Relaxed structures from a DFT study of an interstitial N2 molecule in amorphous In-Ga-Zn oxide (In:Ga:Zn = 1:2:1)

They can include metastable forms and reference structures, such as a clean host or a free molecule. Learned potentials proposed many of the starting structures, and made any amorphous part.

A periodic cell (Ga36In18N2O99Zn18), relaxed in r2SCAN:
173
Lattice="12.8074 0 0 0 12.8074 0 0 0 12.8074" pbc="T T T"
Ga 12.537 8.4 0.127
O 10.067 0.089 0.213
O 8.529 2.579 0.357
Ga 1.428 5.507 0.4
O 4.019 8.475 0.373
Zn 5.875 9.472 0.484
Ga 8.31 12.235 0.545
O 11.375 9.842 0.586
In 4.803 6.04 0.709
O 6.979 6.452 0.714
O 8.474 10.383 0.717
O 5.565 11.412 0.688
O 0.358 12.554 0.746
O 2.589 1.873 0.797
Ga 11.143 5.468 0.855
O 11.304 7.312 1.087
O 5.607 1.606 1.189
O 1.11 9.221 1.309
Zn 11.812 1.209 1.386
O 0.019 5.027 1.525
O 2.794 6.052 1.51
Ga 1.975 0.355 1.596
In 4.145 2.994 1.668
O 9.65 4.99 1.814
Ga 9.17 3.188 1.953
In 12.516 10.816 1.989
O 5.356 4.623 2.147
Zn 8.195 6.308 2.115
O 7.831 0.006 2.198
O 6.515 8.961 2.232
In 2.705 7.999 2.289
Ga 8.198 9.597 2.379
In 5.678 12.601 2.468
O 10.674 2.353 2.607
O 3.419 12.602 2.632
Ga 10.866 7.913 2.748
O 9.065 7.982 2.742
O 0.682 1.241 2.846
O 11.243 12.358 2.809
O 7.953 2.968 3.286
Zn 0.484 5.562 3.311
O 3.342 9.713 3.326
Zn 9.4 12.628 3.324
O 4.55 7.13 3.511
O 3.221 2.854 3.55
O 11.693 9.355 3.584
O 0.94 11.477 3.636
Ga 5.563 5.511 3.699
O 9.024 10.59 3.781
Ga 1.46 2.531 3.917
O 7.409 5.788 3.908
O 11.641 6.663 3.886
In 5.265 9.089 3.935
Ga 2.759 11.375 3.872
O 1.716 6.944 4.024
O 6.191 11.031 4.028
Ga 12.494 0.006 4.128
O 0.214 3.854 4.15
O 5.745 1.049 4.241
Ga 11.365 3.005 4.162
Ga 7.425 1.696 4.535
Zn 8.341 4.239 4.713
O 8.858 0.63 5.026
O 10.265 4.278 5
Zn 3.34 6.363 5.035
In 0.203 8.062 5.045
Ga 10.621 10.184 4.978
O 11.803 1.465 5.098
In 3.973 1.688 5.203
O 4.67 4.938 5.171
Ga 7.72 10.425 5.189
Zn 7.948 7.023 5.276
O 6.949 8.656 5.272
O 3.589 12.259 5.325
O 1.82 1.628 5.48
Ga 10.953 5.901 5.482
O 11.616 11.659 5.561
Zn 5.261 11.494 5.746
O 7.207 3.077 5.858
O 1.477 9.427 5.932
O 9.67 7.043 6.087
O 4.543 9.563 6.093
O 9.226 9.906 6.215
O 12.549 6.333 6.261
O 11.626 9.124 6.311
O 6.957 11.428 6.539
In 10.476 0.587 6.551
O 3.898 7.174 6.789
Ga 0.074 10.521 6.811
O 1.23 11.945 6.785
In 5.678 4.325 6.933
O 6.901 6.168 6.883
Ga 0.918 0.942 6.955
O 4.422 2.626 6.988
N 0.031 3.292 6.965
Ga 2.905 8.809 6.95
In 5.937 8.126 7.128
Zn 3.063 11.726 7.149
N 11.966 3.92 7.17
Ga 9.818 8.507 7.272
Zn 7.811 2.422 7.581
O 9.727 2.285 7.683
O 2.045 4.987 7.738
Ga 0.581 6.128 7.838
O 12.149 0.843 7.853
Zn 2.869 3.284 8.047
Ga 7.788 11.984 8.017
O 9.583 12.177 8.04
O 1.739 7.61 8.141
O 2.038 1.548 8.261
O 7.99 8.065 8.271
O 3.05 10.093 8.297
O 4.62 12.205 8.284
Ga 3.28 6.266 8.371
O 7.322 4.065 8.522
Ga 7.994 6.023 8.456
O 4.725 5.122 8.639
O 9.798 5.616 8.675
O 0.073 10.172 8.691
O 7.399 0.874 8.762
Zn 10.341 3.749 8.877
O 5.266 8.739 8.977
O 10.417 8.653 8.985
Zn 9.451 1.029 9.219
Ga 4.976 10.58 9.156
O 12.547 6.187 9.437
O 6.976 11.015 9.438
In 3.488 0.764 9.489
Ga 1.723 10.412 9.539
Zn 12.513 1.43 9.637
O 11.978 3.293 9.766
O 3.479 2.889 10.021
In 8.11 9.281 10.047
Ga 11.54 9.842 9.967
O 2.118 12.068 10.132
O 3.13 6.605 10.222
Zn 6.554 0.115 10.336
In 10.646 6.783 10.259
Ga 7.693 3.921 10.357
O 7.707 5.791 10.378
In 1.16 7.366 10.405
O 9.183 2.896 10.471
O 10.698 0.762 10.622
In 4.662 4.54 10.668
O 9.888 10.532 10.823
In 4.438 8.208 10.931
O 2.039 9.214 10.896
O 4.506 10.424 10.944
O 4.807 0.468 11.092
O 12.01 8.396 11.079
O 12.433 11.294 11.134
O 0.88 1.34 11.195
O 6.331 3.252 11.372
O 9.085 7.819 11.443
Ga 12.113 3.837 11.466
O 5.364 6.347 11.524
O 6.609 8.71 11.547
Ga 10.804 11.993 11.582
Ga 1.083 12.379 11.707
In 2.327 2.732 11.762
O 1.053 4.346 11.83
O 11.047 5.333 11.831
Ga 7.285 6.946 11.794
O 7.547 0.414 11.966
Ga 9.877 1.918 11.97
Ga 4.388 11.842 12.159
O 0.996 7.107 12.463
Zn 9.762 9.282 12.527
O 3.797 4.179 12.621
Ga 6.794 2.004 12.694
O 11.389 2.66 12.747
Zn 2.479 9.748 12.735
O 2.625 11.746 12.797

A periodic cell (Ga36In18N2O99Zn18), relaxed in HSE06:
173
Lattice="12.8074 0 0 0 12.8074 0 0 0 12.8074" pbc="T T T"
Ga 12.54 8.412 0.122
O 10.068 0.085 0.192
O 8.54 2.565 0.358
Ga 1.408 5.534 0.4
O 4.01 8.491 0.361
Zn 5.848 9.468 0.503
Ga 8.323 12.231 0.544
O 11.39 9.851 0.584
In 4.796 5.999 0.697
O 6.961 6.438 0.714
O 8.485 10.382 0.716
O 5.549 11.41 0.693
O 2.603 1.867 0.801
O 0.368 12.551 0.751
Ga 11.137 5.492 0.853
O 11.304 7.329 1.088
O 5.623 1.607 1.196
O 1.113 9.215 1.311
Zn 11.82 1.211 1.384
O 0.01 5.063 1.528
O 2.797 6.081 1.476
Ga 1.981 0.351 1.595
In 4.157 2.973 1.677
O 9.641 4.995 1.791
Ga 9.181 3.192 1.945
In 12.52 10.819 1.987
Zn 8.188 6.316 2.117
O 5.327 4.623 2.166
O 6.52 8.967 2.241
O 7.833 12.791 2.194
In 2.711 8.007 2.283
Ga 8.202 9.603 2.374
In 5.686 12.597 2.465
O 10.691 2.375 2.593
O 3.423 12.585 2.621
Ga 10.869 7.925 2.746
O 9.072 7.991 2.718
O 0.691 1.234 2.846
O 11.244 12.353 2.807
O 7.971 2.96 3.28
Zn 0.478 5.566 3.323
O 3.349 9.705 3.331
Zn 9.395 12.618 3.338
O 4.553 7.139 3.519
O 3.231 2.827 3.551
O 11.69 9.361 3.583
O 0.944 11.479 3.626
Ga 5.563 5.521 3.704
O 9.017 10.581 3.788
Ga 1.47 2.514 3.92
O 7.407 5.791 3.92
O 11.64 6.682 3.893
In 5.268 9.089 3.934
Ga 2.764 11.371 3.864
O 1.715 6.956 4.019
O 6.191 11.018 4.028
Ga 12.493 0.002 4.12
O 0.231 3.842 4.132
O 5.751 1.044 4.237
Ga 11.377 3.006 4.154
Ga 7.425 1.701 4.535
Zn 8.352 4.23 4.7
O 8.865 0.65 5.026
O 10.281 4.287 4.981
Zn 3.349 6.385 5.04
In 0.205 8.061 5.049
Ga 10.625 10.184 4.98
O 11.799 1.462 5.081
In 3.979 1.677 5.202
O 4.683 4.965 5.183
Ga 7.72 10.409 5.194
Zn 7.925 7.015 5.31
O 6.932 8.652 5.29
O 3.595 12.251 5.319
O 1.828 1.611 5.477
Ga 10.951 5.911 5.478
O 11.618 11.658 5.558
Zn 5.268 11.477 5.739
O 7.211 3.084 5.855
O 1.471 9.418 5.938
O 9.658 7.024 6.106
O 4.531 9.557 6.104
O 9.229 9.883 6.206
O 12.545 6.333 6.262
O 11.628 9.123 6.297
In 10.491 0.605 6.549
O 6.968 11.426 6.533
O 3.891 7.176 6.815
Ga 0.07 10.519 6.804
O 1.231 11.937 6.8
N 0.059 3.313 6.941
In 5.676 4.334 6.936
O 6.877 6.183 6.921
Ga 0.943 0.932 6.964
O 4.434 2.641 6.957
Ga 2.889 8.804 6.97
In 5.917 8.135 7.134
Zn 3.067 11.704 7.139
N 11.985 3.912 7.152
Ga 9.815 8.498 7.276
Zn 7.814 2.429 7.58
O 9.729 2.29 7.682
O 12.165 0.871 7.841
O 2.034 4.99 7.773
Ga 0.578 6.135 7.841
Ga 7.791 11.98 8.012
O 9.581 12.19 8.009
Zn 2.906 3.291 8.064
O 1.723 7.614 8.13
O 2.082 1.545 8.243
O 7.993 8.067 8.289
O 3.038 10.086 8.311
O 4.609 12.192 8.291
Ga 3.273 6.263 8.386
O 7.314 4.068 8.524
Ga 7.988 6.038 8.477
O 4.681 5.068 8.655
O 9.781 5.617 8.714
O 0.052 10.192 8.683
O 7.404 0.865 8.756
Zn 10.337 3.75 8.89
O 10.433 8.639 8.973
O 5.279 8.749 8.98
Zn 9.449 1.025 9.202
Ga 4.961 10.577 9.164
O 12.551 6.218 9.441
O 6.986 11.007 9.434
In 3.483 0.749 9.499
Ga 1.697 10.434 9.531
Zn 12.506 1.446 9.641
O 11.981 3.31 9.773
Ga 11.531 9.838 9.96
O 3.481 2.862 10.054
In 8.088 9.271 10.054
O 2.109 12.078 10.129
O 3.131 6.683 10.207
Zn 6.567 0.101 10.335
In 10.652 6.794 10.263
Ga 7.7 3.919 10.352
O 7.678 5.784 10.385
In 1.157 7.4 10.392
O 9.183 2.899 10.477
O 10.686 0.766 10.61
In 4.69 4.49 10.68
O 9.884 10.531 10.808
In 4.465 8.2 10.937
O 1.954 9.256 10.903
O 4.491 10.403 10.947
O 4.812 0.435 11.076
O 11.981 8.404 11.085
O 12.426 11.311 11.123
O 0.89 1.341 11.195
O 6.35 3.235 11.369
O 9.07 7.822 11.431
Ga 12.118 3.848 11.471
O 5.344 6.319 11.526
O 6.599 8.691 11.551
Ga 10.797 11.996 11.558
Ga 1.079 12.383 11.707
In 2.323 2.729 11.781
O 11.055 5.343 11.834
Ga 7.277 6.936 11.802
O 1.057 4.336 11.862
O 7.542 0.403 11.976
Ga 9.884 1.918 11.963
Ga 4.383 11.83 12.157
O 0.978 7.114 12.438
Zn 9.776 9.289 12.515
O 3.824 4.15 12.627
Ga 6.808 1.993 12.699
O 11.395 2.654 12.731
Zn 2.471 9.75 12.721
O 2.623 11.752 12.784

A periodic cell (Ga36In18O99Zn18), relaxed in r2SCAN:
171
Lattice="12.8074 0 0 0 12.8074 0 0 0 12.8074" pbc="T T T"
Ga 12.523 8.382 0.14
O 10.085 0.097 0.213
O 8.55 2.574 0.365
Ga 1.415 5.505 0.406
O 4.02 8.444 0.369
Zn 5.864 9.458 0.49
O 11.371 9.82 0.609
Ga 8.331 12.237 0.555
In 4.79 6.045 0.697
O 6.971 6.453 0.714
O 8.476 10.383 0.73
O 5.548 11.396 0.693
O 2.589 1.874 0.813
O 0.357 12.563 0.777
Ga 11.141 5.441 0.861
O 11.314 7.284 1.121
O 5.616 1.604 1.194
O 1.105 9.203 1.322
Zn 11.802 1.201 1.388
O 0.018 5.008 1.537
O 2.783 6.045 1.517
Ga 1.967 0.368 1.629
In 4.15 2.989 1.677
O 9.649 4.978 1.832
Ga 9.184 3.173 1.971
In 12.512 10.796 2.007
O 5.343 4.632 2.148
Zn 8.184 6.289 2.117
O 7.832 -0.001 2.206
O 6.506 8.957 2.242
In 2.677 7.98 2.318
Ga 8.194 9.58 2.384
In 5.674 12.589 2.47
O 10.7 2.355 2.625
O 3.418 12.587 2.636
Ga 10.859 7.884 2.777
O 9.055 7.963 2.752
O 11.237 12.346 2.821
O 0.706 1.226 2.907
O 7.958 2.954 3.295
Zn 0.452 5.548 3.326
O 3.329 9.699 3.331
Zn 9.393 12.603 3.338
O 4.529 7.12 3.538
O 3.224 2.833 3.559
O 11.677 9.331 3.609
Ga 5.545 5.503 3.709
O 0.932 11.455 3.651
O 9.002 10.575 3.793
O 7.394 5.772 3.913
O 11.615 6.635 3.938
In 5.249 9.082 3.942
Ga 2.754 11.364 3.873
Ga 1.461 2.546 3.959
O 6.161 11.027 4.048
O 1.687 6.921 4.061
Ga 12.486 12.786 4.143
O 5.739 1.044 4.24
Ga 11.37 2.985 4.208
O 0.201 3.854 4.188
Ga 7.419 1.684 4.542
Zn 8.321 4.224 4.728
O 8.86 0.629 5.029
Ga 10.6 10.154 4.988
O 11.835 1.444 5.125
O 10.242 4.215 5.073
Zn 3.32 6.338 5.052
In 0.17 7.985 5.135
In 3.983 1.693 5.221
O 4.652 4.913 5.179
Ga 7.696 10.424 5.202
Zn 7.926 7.024 5.267
O 6.925 8.653 5.286
O 3.558 12.267 5.334
Ga 10.905 5.848 5.522
O 1.836 1.777 5.589
O 11.591 11.632 5.573
Zn 5.227 11.478 5.777
O 7.183 3.062 5.867
O 1.436 9.409 5.954
O 9.641 7.033 6.087
O 4.509 9.549 6.105
O 9.202 9.895 6.229
O 12.497 6.197 6.321
O 11.597 9.091 6.34
O 6.944 11.448 6.543
In 10.468 0.604 6.553
O 3.866 7.154 6.805
Ga 0.045 10.525 6.809
O 1.179 11.981 6.761
In 5.657 4.315 6.949
O 6.884 6.152 6.879
Ga 0.88 0.987 6.956
O 4.427 2.592 7.029
Ga 2.867 8.784 6.969
In 5.908 8.102 7.131
Zn 3.003 11.711 7.149
Ga 9.794 8.491 7.282
Zn 7.792 2.425 7.596
O 9.711 2.313 7.658
O 12.118 0.95 7.845
O 2.02 4.92 7.766
Ga 0.535 6.001 7.891
Ga 7.788 11.991 8.022
O 9.582 12.196 8.043
Zn 2.847 3.234 8.05
O 1.681 7.541 8.127
O 1.961 1.538 8.334
O 7.973 8.042 8.278
O 3 10.081 8.3
O 4.583 12.186 8.265
Ga 7.999 6.005 8.442
Ga 3.238 6.235 8.381
O 7.308 4.071 8.538
O 4.705 5.117 8.647
O 9.816 5.601 8.631
O 0.042 10.193 8.695
O 7.401 0.878 8.777
Zn 10.408 3.743 8.795
O 5.247 8.742 8.97
O 10.383 8.651 9.001
Zn 9.471 1.058 9.215
Ga 4.962 10.578 9.155
O 6.97 11.012 9.435
In 3.484 0.751 9.491
O 12.52 6.163 9.489
Zn 12.597 1.476 9.617
Ga 1.691 10.42 9.556
O 12.038 3.344 9.694
O 3.489 2.864 10.036
In 8.104 9.276 10.046
Ga 11.522 9.835 9.978
O 2.108 12.071 10.144
O 3.115 6.62 10.223
In 10.614 6.772 10.267
Zn 6.564 0.108 10.352
Ga 7.729 3.923 10.365
O 7.767 5.793 10.385
In 1.141 7.371 10.401
O 9.221 2.907 10.461
O 10.722 0.785 10.615
In 4.685 4.506 10.667
O 9.885 10.548 10.828
In 4.44 8.194 10.924
O 2.003 9.218 10.906
O 4.49 10.408 10.94
O 4.808 0.442 11.088
O 11.987 8.39 11.089
O 0.878 1.342 11.225
O 12.437 11.287 11.159
O 6.364 3.246 11.376
Ga 12.116 3.859 11.419
O 5.377 6.326 11.505
O 9.079 7.83 11.457
O 6.601 8.702 11.544
Ga 10.812 12.016 11.563
Ga 1.082 12.378 11.73
In 2.328 2.732 11.776
O 1.056 4.349 11.826
O 11.032 5.329 11.835
Ga 7.287 6.941 11.794
O 7.554 0.408 11.98
Ga 9.899 1.935 11.964
Ga 4.374 11.824 12.161
O 0.983 7.101 12.463
Zn 9.762 9.298 12.529
O 3.809 4.171 12.621
Ga 6.812 2.001 12.707
O 11.409 2.686 12.729
Zn 2.471 9.723 12.743
O 2.615 11.725 12.803
